Relaxed surfaces of Sc5In3Mg4S16 (P2)

Miller indices refer to the conventional cell with roughly a = 7.6 Å, b = 7.6 Å, c = 10.7 Å, beta = 89.8°. A slab's termination, or an adsorbate's site, needn't be the most stable one. Unless it was free, the lattice is the bulk crystal's, which may come from another functional.

A (001) slab (6 In, 8 Mg, 32 S and 10 Sc atoms), relaxed in r2SCAN+rVV10 with the first 26 atoms held:
56
Lattice="7.5773 0 0 0 15.1194 0 0 0 25.5617" pbc="T T F"
S 5.63 3.84 11.361
S 5.641 7.408 11.387
S 5.63 11.4 11.361
S 5.641 14.967 11.387
S 1.895 3.841 11.535
Sc 3.756 5.616 11.458
In 7.558 5.634 11.451
S 1.913 7.423 11.533
S 1.895 11.401 11.535
Sc 3.756 13.176 11.458
In 7.558 13.194 11.451
S 1.913 14.982 11.533
Mg 5.685 1.857 12.787
Mg 5.685 9.417 12.787
S 3.672 5.63 14.032
S 3.672 13.19 14.032
Sc 1.909 3.742 14.11
S 0.136 5.633 14.065
Sc 1.915 7.522 14.11
Sc 1.909 11.302 14.11
S 0.136 13.193 14.065
Sc 1.915 15.082 14.11
S 0.136 1.851 14.156
S 3.672 1.854 14.189
S 0.136 9.411 14.156
S 3.672 9.414 14.189
S 4.021 1.886 8.44
S 4.132 9.345 8.44
S 0.343 10.062 8.448
S 0.022 2.179 8.551
Mg 1.662 12.076 8.6
S 7.353 5.809 8.737
S 7.226 13.394 8.738
S 3.841 12.987 8.849
Sc 5.667 3.833 8.896
S 3.71 5.455 8.898
In 5.395 7.291 8.89
Sc 5.72 11.248 8.909
In 5.92 0.445 8.981
Mg 2.025 1.885 9.935
Mg 2.068 9.236 9.928
Mg 5.66 13.323 15.611
Mg 4.125 5.865 16.427
Mg 7.422 5.584 16.536
In 0.1 1.666 16.639
Sc 3.873 1.997 16.639
In 7.253 9.733 16.586
S 2.101 0.15 16.711
S 2.148 7.34 16.712
Sc 3.748 9.361 16.652
S 1.678 3.69 16.786
S 1.822 10.97 16.776
S 5.49 3.949 17.039
S 5.386 11.275 16.993
S 5.683 0.286 17.069
S 5.88 7.667 17.12

A (001) slab (3 In, 4 Mg, 16 S and 5 Sc atoms), relaxed in r2SCAN+rVV10 with the first 14 atoms held:
28
Lattice="7.5597 0 0 0 7.5773 0 0 0 24.31" pbc="T T F"
Mg 5.71 1.86 10.109
S 0.152 5.641 11.387
S 3.72 5.63 11.361
S 0.137 1.913 11.533
S 3.719 1.895 11.535
Sc 1.943 3.756 11.458
In 1.925 7.558 11.451
Mg 5.703 5.685 12.787
S 1.93 3.672 14.032
S 1.927 0.136 14.065
Sc 0.038 1.915 14.11
Sc 3.818 1.909 14.11
S 5.708 0.136 14.156
S 5.705 3.672 14.189
S 5.273 0.029 8.529
S 5.507 3.862 8.515
S 1.76 7.305 8.697
Mg 3.091 1.745 8.756
S 1.896 3.853 8.785
Sc 3.722 5.604 8.929
In 7.223 5.69 8.956
Mg 1.935 5.717 15.717
S 3.964 1.889 16.623
S 7.426 1.881 16.648
Sc 5.703 3.786 16.661
In 5.708 7.476 16.668
S 3.989 5.637 17.019
S 7.428 5.623 16.996

A (001) slab (3 In, 4 Mg, 16 S and 5 Sc atoms), relaxed in r2SCAN+rVV10 with the first 14 atoms held:
28
Lattice="7.5597 0 0 0 7.5773 0 0 0 24.31" pbc="T T F"
Mg 5.71 1.86 10.109
S 0.152 5.641 11.387
S 3.72 5.63 11.361
S 0.137 1.913 11.533
S 3.719 1.895 11.535
Sc 1.943 3.756 11.458
In 1.925 7.558 11.451
Mg 5.703 5.685 12.787
S 1.93 3.672 14.032
S 1.927 0.136 14.065
Sc 0.038 1.915 14.11
Sc 3.818 1.909 14.11
S 5.708 0.136 14.156
S 5.705 3.672 14.189
S 5.074 0.245 8.429
S 5.579 3.952 8.464
S 1.663 7.192 8.63
Mg 3.042 1.586 8.729
S 2.062 3.799 8.734
Sc 3.814 5.712 8.926
In 7.527 5.323 8.951
Mg 1.935 5.715 15.744
S 3.956 1.891 16.605
S 7.444 1.887 16.623
Sc 5.704 3.78 16.667
In 5.711 7.489 16.675
S 3.997 5.638 17.016
S 7.423 5.626 16.996

A (010) slab (6 In, 8 Mg, 32 S and 10 Sc atoms), relaxed in r2SCAN+rVV10 with the first 28 atoms held:
56
Lattice="7.5597 0 0 -0.0377 10.6617 0 0 0 28.3131" pbc="T T F"
S 1.892 0.079 11.272
S 5.63 10.583 11.272
Sc 1.906 2.652 11.357
S 1.894 5.235 11.446
S 5.628 5.426 11.446
Sc 5.616 8.01 11.357
S 0.114 2.724 13.242
S 3.682 2.75 13.231
In -0.019 5.331 13.249
Sc 3.761 5.331 13.209
S 3.84 7.912 13.231
S 7.408 7.938 13.242
Mg 5.665 1.324 13.286
Mg 1.857 9.338 13.286
S 1.902 5.266 15.027
S 5.62 5.396 15.027
In 1.888 2.659 15.158
In 5.634 8.003 15.158
S 1.889 0.045 15.313
S 5.633 10.616 15.313
Mg 5.672 4.001 17.038
Mg 1.85 6.66 17.038
Sc 0 0 17.092
Sc 3.78 0 17.087
S 0.099 2.577 17.09
S 3.681 2.575 17.073
S 3.841 8.086 17.073
S 7.423 8.085 17.09
S 1.865 5.081 7.227
S 5.657 5.581 7.227
S 1.884 0.351 7.68
S 5.638 10.311 7.68
In 1.878 2.819 7.988
In 5.644 7.843 7.988
Mg 5.671 4.246 9.251
Mg 1.851 6.415 9.251
Sc 0 0 9.417
Sc 3.78 0 9.406
S 3.817 2.612 9.647
S 3.705 8.05 9.647
S 7.52 2.614 9.672
S 0.002 8.048 9.672
S 1.892 0.055 18.912
S 1.86 5.181 18.907
S 5.662 5.481 18.907
S 5.63 10.606 18.912
Sc 1.887 2.581 19.048
Sc 5.635 8.081 19.048
Mg 5.652 2.01 20.144
Mg 1.87 8.652 20.144
Sc 3.761 5.331 20.395
In -0.019 5.331 20.633
S 0.155 2.859 20.972
S 3.636 2.959 20.954
S 3.886 7.703 20.954
S 7.367 7.802 20.972
